Relaxed surfaces of PdSbS (P213)

Miller indices refer to the conventional cell with roughly a = 6.3 Å. A slab's termination, or an adsorbate's site, needn't be the most stable one. Unless it was free, the lattice is the bulk crystal's, which may come from another functional.

A (100) slab with C added as an adsorbate (1 C, 8 Pd, 8 S and 8 Sb atoms), relaxed in RPBE with the first 16 atoms held:
25
Lattice="6.3342 0 0 0 6.3342 0 0 0 25.2907" pbc="T T F"
Sb 2.348 2.224 5.876
S 0.755 5.487 5.992
Pd 6.299 3.168 6.685
Pd 3.015 6.163 6.805
S 3.818 3.789 7.207
Sb 5.565 0.665 7.253
Sb 0.737 4.007 9.098
S 2.393 0.849 9.15
Pd 3.199 3.21 9.789
Pd 0.034 0.178 9.857
Sb 3.889 5.699 10.527
S 5.604 2.564 10.567
S 0.73 5.731 12.224
Sb 2.445 2.532 12.264
Pd 6.3 3.345 12.934
Pd 3.135 0.043 13.002
Sb 5.567 0.875 13.642
S 3.937 3.983 13.65
S 2.492 0.65 15.448
Sb 0.753 3.799 15.561
Pd 3.495 3.069 15.897
Pd 0.004 0.15 16.029
C 5.683 2.228 16.414
Sb 3.968 5.529 16.888
S 4.847 2.51 17.85

A (100) slab with C added as an adsorbate (1 C, 8 Pd, 8 S and 8 Sb atoms), relaxed in RPBE with the first 16 atoms held:
25
Lattice="6.3342 0 0 0 6.3342 0 0 0 25.2907" pbc="T T F"
Sb 2.348 2.224 5.876
S 0.755 5.487 5.992
Pd 6.299 3.168 6.685
Pd 3.015 6.163 6.805
S 3.818 3.789 7.207
Sb 5.565 0.665 7.253
Sb 0.737 4.007 9.098
S 2.393 0.849 9.15
Pd 3.199 3.21 9.789
Pd 0.034 0.178 9.857
Sb 3.889 5.699 10.527
S 5.604 2.564 10.567
S 0.73 5.731 12.224
Sb 2.445 2.532 12.264
Pd 6.3 3.345 12.934
Pd 3.135 0.043 13.002
Sb 5.58 0.87 13.711
S 3.86 4.093 13.788
Sb 0.934 3.975 15.413
S 2.484 0.622 15.501
C 3.319 3.808 15.469
Pd 0.077 0.105 16.166
Pd 4.237 2.063 16.18
Sb 3.967 5.407 16.885
S 6.333 2.497 17.17

A (100) slab (8 Pd, 8 S and 8 Sb atoms), relaxed in RPBE with the first 16 atoms held:
24
Lattice="6.3342 0 0 0 6.3342 0 0 0 25.2907" pbc="T T F"
Sb 2.348 2.224 5.876
S 0.755 5.487 5.992
Pd 6.299 3.168 6.685
Pd 3.015 6.163 6.805
S 3.818 3.789 7.207
Sb 5.565 0.665 7.253
Sb 0.737 4.007 9.098
S 2.393 0.849 9.15
Pd 3.199 3.21 9.789
Pd 0.034 0.178 9.857
Sb 3.889 5.699 10.527
S 5.604 2.564 10.567
S 0.73 5.731 12.224
Sb 2.445 2.532 12.264
Pd 6.3 3.345 12.934
Pd 3.135 0.043 13.002
S 3.94 4.014 13.645
Sb 5.598 0.84 13.694
Sb 0.782 3.81 15.529
S 2.525 0.606 15.578
Pd 3.334 2.976 15.97
Pd 0.057 6.309 16.094
S 5.598 2.293 16.794
Sb 4.002 5.369 16.907

A (100) slab with CH3 added as an adsorbate (1 C, 3 H, 8 Pd, 8 S and 8 Sb atoms), relaxed in RPBE with the first 16 atoms held:
28
Lattice="6.3342 0 0 0 6.3342 0 0 0 25.2907" pbc="T T F"
Sb 2.348 2.224 5.876
S 0.755 5.487 5.992
Pd 6.299 3.168 6.685
Pd 3.015 6.163 6.805
S 3.818 3.789 7.207
Sb 5.565 0.665 7.253
Sb 0.737 4.007 9.098
S 2.393 0.849 9.15
Pd 3.199 3.21 9.789
Pd 0.034 0.178 9.857
Sb 3.889 5.699 10.527
S 5.604 2.564 10.567
S 0.73 5.731 12.224
Sb 2.445 2.532 12.264
Pd 6.3 3.345 12.934
Pd 3.135 0.043 13.002
S 3.93 4.046 13.562
Sb 5.596 0.845 13.684
Sb 0.711 3.758 15.586
S 2.367 0.61 15.725
Pd 3.166 2.859 16.204
Pd 6.33 6.29 16.176
Sb 3.946 5.294 16.815
S 5.497 2.237 16.872
C 3.576 5.763 18.927
H 3.829 0.477 19.112
H 2.52 5.568 19.148
H 4.217 5.099 19.522

A (100) slab with CH3 added as an adsorbate (1 C, 3 H, 8 Pd, 8 S and 8 Sb atoms), relaxed in RPBE with the first 16 atoms held:
28
Lattice="6.3342 0 0 0 6.3342 0 0 0 25.2907" pbc="T T F"
Sb 2.348 2.224 5.876
S 0.755 5.487 5.992
Pd 6.299 3.168 6.685
Pd 3.015 6.163 6.805
S 3.818 3.789 7.207
Sb 5.565 0.665 7.253
Sb 0.737 4.007 9.098
S 2.393 0.849 9.15
Pd 3.199 3.21 9.789
Pd 0.034 0.178 9.857
Sb 3.889 5.699 10.527
S 5.604 2.564 10.567
S 0.73 5.731 12.224
Sb 2.445 2.532 12.264
Pd 6.3 3.345 12.934
Pd 3.135 0.043 13.002
Sb 5.583 0.828 13.668
S 3.916 4.001 13.656
Sb 0.837 3.937 15.474
S 2.497 0.682 15.619
Pd 0.038 0.023 16.131
Pd 3.294 3.079 16.078
S 5.573 2.337 16.84
Sb 3.949 5.481 16.966
C 6.06 2.663 18.586
H 0.8 2.473 18.691
H 5.833 3.701 18.856
H 5.486 1.976 19.219
